Relaxed structures: Immm CsO(010) on R-3m RbTmO2(10-14)

4 cells of CsO(010) on 5 of RbTmO2(10-14), with [001] along [20-2-1]; the film is strained by +1.0% and −0.6% in the plane and +0.1% along its normal. The learned potential PET-MAD placed the film on the substrate, for up to three pairs of terminations. DFT then relaxed up to 6 Å on each side of the interface, with the rest of the substrate held and the rest of the film rigid, and the same atoms of each slab alone.

The interface (48 Cs, 128 O, 40 Rb and 40 Tm atoms), relaxed in r2SCAN+rVV10:
256
Lattice="0 7.5617 0 -17.0164 0 0 0 0 51.84" pbc="T T F"
Rb -15.307 4.292 6.714
Rb -11.904 4.292 6.714
Rb -8.501 4.292 6.714
Rb -5.098 4.292 6.714
Rb -1.694 4.292 6.714
O -13.616 6.624 7.028
O -10.213 6.624 7.028
O -6.809 6.624 7.028
O -3.406 6.624 7.028
O -0.003 6.624 7.028
Tm -15.316 0.462 7.304
Tm -11.913 0.462 7.304
Tm -8.509 0.462 7.304
Tm -5.106 0.462 7.304
Tm -1.703 0.462 7.304
O -13.614 2.032 7.412
O -10.211 2.032 7.412
O -6.808 2.032 7.412
O -3.405 2.032 7.412
O -0.001 2.032 7.412
O -15.315 0.632 9.489
O -11.912 0.632 9.489
O -8.509 0.632 9.489
O -5.105 0.632 9.489
O -1.702 0.632 9.489
Tm -13.614 2.183 9.696
Tm -10.21 2.183 9.696
Tm -6.807 2.183 9.696
Tm -3.404 2.183 9.696
Tm -0.001 2.183 9.696
Rb -17.014 5.848 9.697
Rb -13.611 5.848 9.697
Rb -10.207 5.848 9.697
Rb -6.804 5.848 9.697
Rb -3.401 5.848 9.697
O -15.316 3.636 9.984
O -11.912 3.636 9.984
O -8.509 3.636 9.984
O -5.106 3.636 9.984
O -1.703 3.636 9.984
O -13.613 2.214 12.05
O -10.21 2.214 12.05
O -6.806 2.214 12.05
O -3.403 2.214 12.05
O 0 2.214 12.05
Tm -15.315 3.684 12.306
Tm -11.911 3.684 12.306
Tm -8.508 3.684 12.306
Tm -5.105 3.684 12.306
Tm -1.702 3.684 12.306
Rb -15.315 7.465 12.306
Rb -11.911 7.465 12.306
Rb -8.508 7.465 12.306
Rb -5.105 7.465 12.306
Rb -1.702 7.465 12.306
O -13.613 5.154 12.561
O -10.21 5.154 12.561
O -6.806 5.154 12.561
O -3.403 5.154 12.561
O 0 5.154 12.561
O -15.315 3.746 14.568
O -11.911 3.746 14.568
O -8.508 3.746 14.568
O -5.105 3.746 14.568
O -1.702 3.746 14.568
Rb -13.613 1.435 14.824
Rb -10.21 1.435 14.824
Rb -6.806 1.435 14.824
Rb -3.403 1.435 14.824
Rb 0 1.435 14.824
Tm -13.613 5.216 14.824
Tm -10.21 5.216 14.824
Tm -6.806 5.216 14.824
Tm -3.403 5.216 14.824
Tm 0 5.216 14.824
O -15.315 6.686 15.079
O -11.911 6.686 15.079
O -8.508 6.686 15.079
O -5.105 6.686 15.079
O -1.702 6.686 15.079
O -13.613 5.277 17.086
O -10.21 5.277 17.086
O -6.806 5.277 17.086
O -3.403 5.277 17.086
O 0 5.277 17.086
Rb -15.315 2.967 17.342
Rb -11.911 2.967 17.342
Rb -8.508 2.967 17.342
Rb -5.105 2.967 17.342
Rb -1.702 2.967 17.342
Tm -15.315 6.748 17.342
Tm -11.911 6.748 17.342
Tm -8.508 6.748 17.342
Tm -5.105 6.748 17.342
Tm -1.702 6.748 17.342
O -13.613 0.656 17.597
O -10.21 0.656 17.597
O -6.806 0.656 17.597
O -3.403 0.656 17.597
O 0 0.656 17.597
O -15.315 6.809 19.604
O -11.911 6.809 19.604
O -8.508 6.809 19.604
O -5.105 6.809 19.604
O -1.702 6.809 19.604
Tm -13.613 0.718 19.86
Tm -10.21 0.718 19.86
Tm -6.806 0.718 19.86
Tm -3.403 0.718 19.86
Tm 0 0.718 19.86
Rb -13.613 4.498 19.86
Rb -10.21 4.498 19.86
Rb -6.806 4.498 19.86
Rb -3.403 4.498 19.86
Rb 0 4.498 19.86
O -15.315 2.188 20.116
O -11.911 2.188 20.116
O -8.508 2.188 20.116
O -5.105 2.188 20.116
O -1.702 2.188 20.116
O -13.613 0.799 22.129
O -10.209 0.8 22.126
O -6.807 0.8 22.126
O -3.404 0.8 22.127
O 0 0.799 22.13
Tm -15.314 2.212 22.395
Tm -11.909 2.215 22.384
Tm -8.507 2.218 22.371
Tm -5.106 2.217 22.374
Tm -1.704 2.213 22.389
Rb -8.507 6.135 22.435
Rb -5.106 6.135 22.444
Rb -15.314 6.126 22.491
Rb -11.908 6.132 22.471
Rb -1.704 6.13 22.48
O -13.614 3.744 22.642
O -10.212 3.749 22.604
O -3.401 3.747 22.616
O 0 3.743 22.649
O -6.806 3.75 22.586
O -15.31 2.332 24.645
O -11.885 2.348 24.626
O -1.724 2.341 24.633
O -8.496 2.368 24.605
O -5.125 2.363 24.61
Tm -3.422 3.847 24.735
Tm -10.193 3.857 24.721
Tm -6.81 3.872 24.701
Tm -13.599 3.827 24.765
Tm -0.008 3.821 24.773
O -8.502 5.202 25.101
O -5.115 5.193 25.121
O -15.312 5.137 25.229
O -11.896 5.162 25.188
O -1.715 5.151 25.208
Rb -13.558 0.083 25.303
Rb -10.137 0.122 25.331
Rb -6.823 0.146 25.343
Rb -3.482 0.108 25.324
Rb -0.032 0.077 25.296
O -8.8 0.361 27.744
O -13.057 0.391 27.832
O -4.564 0.368 27.773
O -0.302 0.398 27.843
Cs -15.188 2.227 28.415
Cs -10.93 2.205 28.397
Cs -6.682 2.199 28.391
Cs -2.431 2.213 28.401
Cs -10.957 6.035 28.363
Cs -6.673 6.014 28.371
Cs -2.405 6.049 28.361
Cs -15.193 6.067 28.358
O -8.784 0.373 29.235
O -13.032 0.414 29.312
O -4.588 0.384 29.261
O -0.317 0.424 29.321
O -6.68 4.109 30.847
O -15.186 4.113 30.863
O -10.928 4.112 30.851
O -2.429 4.112 30.855
Cs -8.806 2.255 31.629
Cs -4.553 2.257 31.636
Cs -13.058 6.002 31.621
Cs -8.804 6.001 31.604
Cs -4.554 5.999 31.61
Cs -0.299 6.001 31.623
Cs -13.058 2.268 31.655
Cs -0.299 2.269 31.659
O -10.922 4.138 32.348
O -6.682 4.129 32.344
O -15.186 4.148 32.359
O -2.434 4.141 32.351
O -13.06 0.306 34.057
O -8.806 0.306 34.057
O -4.551 0.306 34.057
O -0.297 0.306 34.057
Cs -15.187 2.188 34.812
Cs -10.933 2.188 34.812
Cs -6.678 2.188 34.812
Cs -2.424 2.188 34.812
Cs -15.187 5.986 34.812
Cs -10.933 5.986 34.812
Cs -6.678 5.986 34.812
Cs -2.424 5.986 34.812
O -13.06 0.306 35.566
O -8.806 0.306 35.566
O -4.551 0.306 35.566
O -0.297 0.306 35.566
O -15.187 4.087 37.253
O -10.933 4.087 37.253
O -6.678 4.087 37.253
O -2.424 4.087 37.253
Cs -13.06 2.205 38.007
Cs -8.806 2.205 38.007
Cs -4.551 2.205 38.007
Cs -0.297 2.205 38.007
Cs -13.06 5.968 38.007
Cs -8.806 5.968 38.007
Cs -4.551 5.968 38.007
Cs -0.297 5.968 38.007
O -15.187 4.087 38.762
O -10.933 4.087 38.762
O -6.678 4.087 38.762
O -2.424 4.087 38.762
O -13.06 0.306 40.449
O -8.806 0.306 40.449
O -4.551 0.306 40.449
O -0.297 0.306 40.449
Cs -15.191 2.172 41.179
Cs -10.937 2.172 41.179
Cs -6.683 2.172 41.179
Cs -2.429 2.172 41.179
Cs -15.185 6.016 41.178
Cs -10.931 6.016 41.178
Cs -6.677 6.016 41.178
Cs -2.423 6.016 41.178
O -13.061 0.308 41.96
O -8.807 0.308 41.96
O -4.553 0.308 41.96
O -0.299 0.308 41.96
O -15.188 4.085 43.478
O -10.934 4.085 43.478
O -6.679 4.085 43.478
O -2.425 4.085 43.478
Cs -13.065 5.896 44.444
Cs -8.811 5.896 44.444
Cs -4.557 5.896 44.444
Cs -0.303 5.896 44.444
Cs -13.059 2.291 44.452
Cs -8.805 2.291 44.452
Cs -4.551 2.291 44.452
Cs -0.297 2.291 44.452
O -15.189 4.096 44.983
O -10.935 4.096 44.983
O -6.681 4.096 44.983
O -2.427 4.096 44.983

The strained slab of Immm CsO(010) alone (48 Cs and 48 O atoms), relaxed in r2SCAN+rVV10:
96
Lattice="0 7.5617 0 -17.0164 0 0 0 0 30.24" pbc="T T F"
O -13.063 0.33 6.524
O -8.809 0.335 6.525
O -4.554 0.332 6.526
O -0.3 0.328 6.525
Cs -15.19 2.128 7.105
Cs -10.938 2.133 7.112
Cs -6.681 2.133 7.111
Cs -2.426 2.13 7.109
Cs -15.188 6.088 7.106
Cs -10.933 6.093 7.098
Cs -6.681 6.093 7.102
Cs -2.428 6.09 7.104
O -13.062 0.324 8.019
O -8.809 0.327 8.019
O -4.554 0.326 8.02
O -0.3 0.325 8.02
O -15.186 4.099 9.54
O -10.932 4.096 9.54
O -6.678 4.1 9.54
O -2.424 4.099 9.54
Cs -13.059 2.238 10.358
Cs -8.803 2.239 10.36
Cs -4.551 2.24 10.358
Cs -0.295 2.238 10.358
Cs -13.058 5.97 10.354
Cs -8.807 5.971 10.353
Cs -4.551 5.972 10.355
Cs -0.297 5.97 10.354
O -15.185 4.104 11.039
O -10.932 4.104 11.039
O -6.678 4.107 11.039
O -2.423 4.104 11.039
O -13.053 0.298 12.787
O -8.799 0.298 12.787
O -4.545 0.298 12.787
O -0.291 0.298 12.787
Cs -15.18 2.18 13.541
Cs -10.926 2.18 13.541
Cs -6.672 2.18 13.541
Cs -2.418 2.18 13.541
Cs -15.18 5.978 13.541
Cs -10.926 5.978 13.541
Cs -6.672 5.978 13.541
Cs -2.418 5.978 13.541
O -13.053 0.298 14.296
O -8.799 0.298 14.296
O -4.545 0.298 14.296
O -0.291 0.298 14.296
O -15.18 4.079 15.983
O -10.926 4.079 15.983
O -6.672 4.079 15.983
O -2.418 4.079 15.983
Cs -13.053 2.197 16.737
Cs -8.799 2.197 16.737
Cs -4.545 2.197 16.737
Cs -0.291 2.197 16.737
Cs -13.053 5.961 16.737
Cs -8.799 5.961 16.737
Cs -4.545 5.961 16.737
Cs -0.291 5.961 16.737
O -15.18 4.079 17.492
O -10.926 4.079 17.492
O -6.672 4.079 17.492
O -2.418 4.079 17.492
O -13.053 0.298 19.179
O -8.799 0.298 19.179
O -4.545 0.298 19.179
O -0.291 0.298 19.179
Cs -15.184 2.165 19.909
Cs -10.931 2.165 19.909
Cs -6.676 2.165 19.909
Cs -2.422 2.165 19.909
Cs -15.179 6.008 19.907
Cs -10.925 6.008 19.907
Cs -6.671 6.008 19.907
Cs -2.417 6.008 19.907
O -13.054 0.301 20.69
O -8.8 0.301 20.69
O -4.546 0.301 20.69
O -0.292 0.301 20.69
O -15.181 4.077 22.208
O -10.927 4.077 22.208
O -6.673 4.077 22.208
O -2.419 4.077 22.208
Cs -13.053 2.283 23.181
Cs -8.799 2.283 23.181
Cs -4.545 2.283 23.181
Cs -0.29 2.283 23.181
Cs -13.058 5.888 23.174
Cs -8.804 5.888 23.174
Cs -4.55 5.888 23.174
Cs -0.296 5.888 23.174
O -15.183 4.088 23.713
O -10.929 4.088 23.713
O -6.675 4.088 23.713
O -2.42 4.088 23.713
